Relaxed structures from a DFT study of atomic F adsorbed on Mo(321) precovered with 10.8 F per nm²

They can include metastable forms and reference structures, such as a clean host or a free molecule. Learned potentials proposed many of the starting structures, and made any amorphous part.

A slab (F13Mo66), relaxed in rev-vdW-DF2 with the first 30 atoms held:
79
Lattice="9.9571 0 0 -1.9914 11.1768 0 0 0 22.5" pbc="T T F"
Mo 0 0 6
Mo 7.966 1.863 6
Mo 5.974 3.726 6
Mo 3.983 5.588 6
Mo 1.991 7.451 6
Mo 0 9.314 6
Mo 2.987 0.532 6.841
Mo 0.996 2.395 6.841
Mo 8.961 4.258 6.841
Mo 6.97 6.121 6.841
Mo 4.978 7.983 6.841
Mo 2.987 9.846 6.841
Mo 5.974 1.065 7.683
Mo 3.983 2.927 7.683
Mo 1.991 4.79 7.683
Mo 0 6.653 7.683
Mo 7.966 8.516 7.683
Mo 5.974 10.379 7.683
Mo 8.961 1.597 8.525
Mo 6.97 3.46 8.525
Mo 4.978 5.322 8.525
Mo 2.987 7.185 8.525
Mo 0.996 9.048 8.525
Mo -0.996 10.911 8.525
Mo 3.983 0.266 9.366
Mo 1.991 2.129 9.366
Mo 0 3.992 9.366
Mo 7.966 5.854 9.366
Mo 5.974 7.717 9.366
Mo 3.983 9.58 9.366
Mo 6.993 0.811 10.203
Mo 5.001 2.672 10.216
Mo 3.011 4.533 10.215
Mo 1.017 6.402 10.209
Mo -0.971 8.267 10.213
Mo 6.99 10.124 10.204
Mo 0.054 1.305 11.096
Mo 8.017 3.166 11.093
Mo 6.023 5.031 11.088
Mo 4.026 6.893 11.093
Mo 2.03 8.766 11.105
Mo 0.044 10.616 11.083
Mo 1.021 3.746 11.845
Mo -0.975 5.599 11.844
Mo 6.985 7.465 11.843
Mo 4.992 9.324 11.839
Mo 4.983 0.015 11.867
Mo 3.016 1.856 11.884
Mo 7.938 0.401 12.73
Mo 5.961 2.281 12.728
Mo 3.972 4.127 12.746
Mo 1.968 5.992 12.74
Mo -0.021 7.852 12.747
Mo 7.927 9.713 12.73
Mo 1.004 1.177 13.514
Mo 8.994 3.026 13.527
Mo 6.996 4.9 13.522
Mo 5.006 6.748 13.516
Mo 3.016 8.607 13.526
Mo 1.084 10.461 13.653
Mo 4.043 10.875 14.346
Mo 3.941 1.539 14.376
Mo 1.989 3.397 14.377
Mo -0.006 5.247 14.37
Mo 7.959 7.103 14.365
Mo 5.969 8.973 14.367
F -1.017 10.509 14.546
F 9.028 1.241 14.646
F 7.075 3.116 14.627
F 1.054 8.596 14.64
F 5.067 4.975 14.651
F 3.08 6.825 14.651
F 1.219 11.116 15.626
F 5.508 1.101 15.737
F 3.213 2.768 15.891
F 1.191 4.55 15.899
F -0.804 6.393 15.897
F 7.167 8.255 15.891
F 5.216 10.149 15.89

A slab (F13Mo66), relaxed in rev-vdW-DF2 with the first 30 atoms held:
79
Lattice="9.9571 0 0 -1.9914 11.1768 0 0 0 22.5" pbc="T T F"
Mo 0 0 6
Mo 7.966 1.863 6
Mo 5.974 3.726 6
Mo 3.983 5.588 6
Mo 1.991 7.451 6
Mo 0 9.314 6
Mo 2.987 0.532 6.841
Mo 0.996 2.395 6.841
Mo 8.961 4.258 6.841
Mo 6.97 6.121 6.841
Mo 4.978 7.983 6.841
Mo 2.987 9.846 6.841
Mo 5.974 1.065 7.683
Mo 3.983 2.927 7.683
Mo 1.991 4.79 7.683
Mo 0 6.653 7.683
Mo 7.966 8.516 7.683
Mo 5.974 10.379 7.683
Mo 8.961 1.597 8.525
Mo 6.97 3.46 8.525
Mo 4.978 5.322 8.525
Mo 2.987 7.185 8.525
Mo 0.996 9.048 8.525
Mo -0.996 10.911 8.525
Mo 3.983 0.266 9.366
Mo 1.991 2.129 9.366
Mo 0 3.992 9.366
Mo 7.966 5.854 9.366
Mo 5.974 7.717 9.366
Mo 3.983 9.58 9.366
Mo 6.995 0.816 10.213
Mo 4.998 2.673 10.205
Mo 3.01 4.537 10.203
Mo 1.019 6.399 10.216
Mo -0.972 8.259 10.216
Mo 6.991 10.128 10.21
Mo 0.039 1.314 11.105
Mo 8.01 3.165 11.084
Mo 6.028 5.03 11.095
Mo 4.034 6.891 11.094
Mo 2.041 8.756 11.088
Mo 0.044 10.618 11.093
Mo 4.994 0.014 11.842
Mo 3 1.873 11.839
Mo 6.996 7.472 11.844
Mo 5 9.325 11.844
Mo 1 3.741 11.867
Mo -0.967 5.581 11.884
Mo 7.944 0.401 12.748
Mo 5.934 2.263 12.73
Mo 3.954 4.127 12.731
Mo 1.978 6.008 12.727
Mo -0.011 7.852 12.747
Mo 7.942 9.719 12.741
Mo 1.022 1.155 13.525
Mo 6.976 4.903 13.514
Mo 5.008 6.753 13.526
Mo 3.012 8.627 13.522
Mo 1.021 10.474 13.515
Mo 9.05 3.009 13.653
Mo 2.049 3.423 14.345
Mo 3.976 1.52 14.366
Mo -0.043 5.264 14.376
Mo 7.96 7.122 14.377
Mo 5.966 8.972 14.368
Mo 3.974 10.829 14.364
F 6.946 3.059 14.546
F 9.018 1.145 14.642
F 5.043 4.969 14.647
F 3.088 6.843 14.627
F 1.083 8.702 14.652
F -0.904 10.551 14.651
F 9.182 3.664 15.626
F 1.525 4.826 15.736
F 5.175 0.803 15.891
F 3.225 2.697 15.889
F -0.769 6.494 15.89
F 7.163 8.273 15.899
F 5.173 10.122 15.895

A slab (F13Mo66), relaxed in rev-vdW-DF2 with the first 30 atoms held:
79
Lattice="9.9571 0 0 -1.9914 11.1768 0 0 0 22.5" pbc="T T F"
Mo 0 0 6
Mo 7.966 1.863 6
Mo 5.974 3.726 6
Mo 3.983 5.588 6
Mo 1.991 7.451 6
Mo 0 9.314 6
Mo 2.987 0.532 6.841
Mo 0.996 2.395 6.841
Mo 8.961 4.258 6.841
Mo 6.97 6.121 6.841
Mo 4.978 7.983 6.841
Mo 2.987 9.846 6.841
Mo 5.974 1.065 7.683
Mo 3.983 2.927 7.683
Mo 1.991 4.79 7.683
Mo 0 6.653 7.683
Mo 7.966 8.516 7.683
Mo 5.974 10.379 7.683
Mo 8.961 1.597 8.525
Mo 6.97 3.46 8.525
Mo 4.978 5.322 8.525
Mo 2.987 7.185 8.525
Mo 0.996 9.048 8.525
Mo -0.996 10.911 8.525
Mo 3.983 0.266 9.366
Mo 1.991 2.129 9.366
Mo 0 3.992 9.366
Mo 7.966 5.854 9.366
Mo 5.974 7.717 9.366
Mo 3.983 9.58 9.366
Mo 6.995 0.816 10.213
Mo 4.999 2.673 10.204
Mo 3.01 4.537 10.203
Mo 1.019 6.398 10.216
Mo -0.972 8.258 10.215
Mo 6.991 10.128 10.209
Mo 0.039 1.315 11.105
Mo 8.01 3.165 11.083
Mo 6.029 5.031 11.096
Mo 4.034 6.892 11.093
Mo 2.04 8.757 11.088
Mo 0.043 10.619 11.093
Mo 4.993 0.014 11.843
Mo 3 1.873 11.839
Mo 6.996 7.472 11.845
Mo 4.999 9.325 11.844
Mo 1.001 3.74 11.867
Mo -0.967 5.581 11.884
Mo 7.944 0.401 12.747
Mo 5.935 2.261 12.73
Mo 3.955 4.126 12.73
Mo 1.979 6.007 12.728
Mo -0.01 7.852 12.746
Mo 7.942 9.718 12.74
Mo 1.025 1.155 13.526
Mo 6.978 4.902 13.514
Mo 5.011 6.752 13.527
Mo 3.013 8.626 13.522
Mo 1.023 10.474 13.516
Mo 9.05 3.009 13.652
Mo 2.052 3.424 14.346
Mo 3.978 1.522 14.367
Mo -0.042 5.264 14.376
Mo 7.963 7.123 14.377
Mo 5.968 8.973 14.37
Mo 3.976 10.828 14.365
F 6.949 3.058 14.546
F 9.02 1.145 14.64
F 5.045 4.966 14.646
F 3.092 6.841 14.627
F 1.085 8.7 14.651
F -0.903 10.55 14.651
F 9.185 3.664 15.626
F 1.526 4.827 15.737
F 5.175 0.803 15.892
F 3.225 2.698 15.89
F -0.769 6.494 15.891
F 7.165 8.275 15.899
F 5.171 10.12 15.897

A slab (F13Mo66), relaxed in rev-vdW-DF2 with the first 30 atoms held:
79
Lattice="9.9571 0 0 -1.9914 11.1768 0 0 0 22.5" pbc="T T F"
Mo 0 0 6
Mo 7.966 1.863 6
Mo 5.974 3.726 6
Mo 3.983 5.588 6
Mo 1.991 7.451 6
Mo 0 9.314 6
Mo 2.987 0.532 6.841
Mo 0.996 2.395 6.841
Mo 8.961 4.258 6.841
Mo 6.97 6.121 6.841
Mo 4.978 7.983 6.841
Mo 2.987 9.846 6.841
Mo 5.974 1.065 7.683
Mo 3.983 2.927 7.683
Mo 1.991 4.79 7.683
Mo 0 6.653 7.683
Mo 7.966 8.516 7.683
Mo 5.974 10.379 7.683
Mo 8.961 1.597 8.525
Mo 6.97 3.46 8.525
Mo 4.978 5.322 8.525
Mo 2.987 7.185 8.525
Mo 0.996 9.048 8.525
Mo -0.996 10.911 8.525
Mo 3.983 0.266 9.366
Mo 1.991 2.129 9.366
Mo 0 3.992 9.366
Mo 7.966 5.854 9.366
Mo 5.974 7.717 9.366
Mo 3.983 9.58 9.366
Mo 6.987 0.816 10.205
Mo 5 2.677 10.216
Mo 3.005 4.549 10.215
Mo 1.019 6.404 10.206
Mo -0.968 8.266 10.205
Mo 6.999 10.12 10.212
Mo 0.053 1.308 11.085
Mo 8.014 3.173 11.095
Mo 6.021 5.036 11.097
Mo 4.014 6.898 11.101
Mo 2.032 8.763 11.087
Mo 0.053 10.625 11.096
Mo 3.013 1.885 11.847
Mo 5.001 9.334 11.839
Mo 4.996 0.005 11.862
Mo 1.019 3.746 11.855
Mo -0.968 5.603 11.866
Mo 6.976 7.455 11.859
Mo 7.947 0.412 12.716
Mo 5.94 2.269 12.742
Mo -0.027 7.868 12.73
Mo 7.938 9.726 12.748
Mo 3.962 4.152 12.764
Mo 2.005 6.009 12.773
Mo 1.032 1.153 13.539
Mo 8.949 3.022 13.507
Mo 6.998 4.879 13.535
Mo 5.006 6.758 13.499
Mo 1.047 10.476 13.534
Mo 3.057 8.618 13.567
Mo -0.011 5.312 14.336
Mo 6.015 9.017 14.327
Mo 3.972 1.539 14.378
Mo 1.915 3.294 14.377
Mo 7.996 7.112 14.375
Mo 3.999 10.888 14.367
F 9.057 1.244 14.637
F 5.037 4.957 14.623
F 1.098 8.684 14.626
F 7.041 3.09 14.655
F -0.879 10.557 14.665
F 1.861 6.141 14.889
F 3.981 7.558 15.195
F 5.246 10.209 15.85
F 5.225 0.874 15.889
F 3.171 2.668 15.909
F 0.784 4.058 15.899
F -0.79 6.425 15.913
F 7.185 8.274 15.871

A slab (F13Mo66), relaxed in rev-vdW-DF2 with the first 30 atoms held:
79
Lattice="9.9571 0 0 -1.9914 11.1768 0 0 0 22.5" pbc="T T F"
Mo 0 0 6
Mo 7.966 1.863 6
Mo 5.974 3.726 6
Mo 3.983 5.588 6
Mo 1.991 7.451 6
Mo 0 9.314 6
Mo 2.987 0.532 6.841
Mo 0.996 2.395 6.841
Mo 8.961 4.258 6.841
Mo 6.97 6.121 6.841
Mo 4.978 7.983 6.841
Mo 2.987 9.846 6.841
Mo 5.974 1.065 7.683
Mo 3.983 2.927 7.683
Mo 1.991 4.79 7.683
Mo 0 6.653 7.683
Mo 7.966 8.516 7.683
Mo 5.974 10.379 7.683
Mo 8.961 1.597 8.525
Mo 6.97 3.46 8.525
Mo 4.978 5.322 8.525
Mo 2.987 7.185 8.525
Mo 0.996 9.048 8.525
Mo -0.996 10.911 8.525
Mo 3.983 0.266 9.366
Mo 1.991 2.129 9.366
Mo 0 3.992 9.366
Mo 7.966 5.854 9.366
Mo 5.974 7.717 9.366
Mo 3.983 9.58 9.366
Mo 6.996 0.815 10.199
Mo 5.001 2.683 10.194
Mo 3.007 4.535 10.21
Mo 1.012 6.398 10.217
Mo -0.977 8.256 10.219
Mo 6.989 10.126 10.213
Mo 0.031 1.326 11.11
Mo 8.003 3.181 11.085
Mo 6.007 5.059 11.06
Mo 4.031 6.902 11.095
Mo 2.041 8.765 11.1
Mo 0.048 10.62 11.084
Mo 4.999 0.007 11.84
Mo 2.99 1.878 11.848
Mo 5.008 9.34 11.845
Mo 0.988 3.73 11.883
Mo -0.984 5.578 11.879
Mo 6.992 7.456 11.869
Mo 7.962 0.456 12.745
Mo 5.924 2.316 12.659
Mo 1.965 6.012 12.738
Mo -0.036 7.863 12.739
Mo 3.969 4.173 12.753
Mo 7.941 9.764 12.766
Mo 1.098 1.177 13.472
Mo 5.03 6.782 13.549
Mo 3.015 8.625 13.536
Mo 1.043 10.486 13.521
Mo 7.01 4.818 13.552
Mo 8.792 2.937 13.66
Mo 4.038 1.576 14.35
Mo 2.085 3.454 14.304
Mo 0.005 5.311 14.325
Mo 3.978 10.885 14.335
Mo 7.966 7.175 14.379
Mo 5.96 8.97 14.377
F 1.094 8.703 14.646
F -0.909 10.565 14.63
F 8.018 1.229 14.722
F 5.121 5.012 14.675
F 3.089 6.851 14.655
F 0.327 2.154 15.184
F 7.725 3.807 15.276
F 1.305 4.682 15.793
F 5.186 0.825 15.889
F 3.216 2.664 15.883
F -0.757 6.468 15.866
F 7.22 8.343 15.901
F 5.096 10.037 15.893
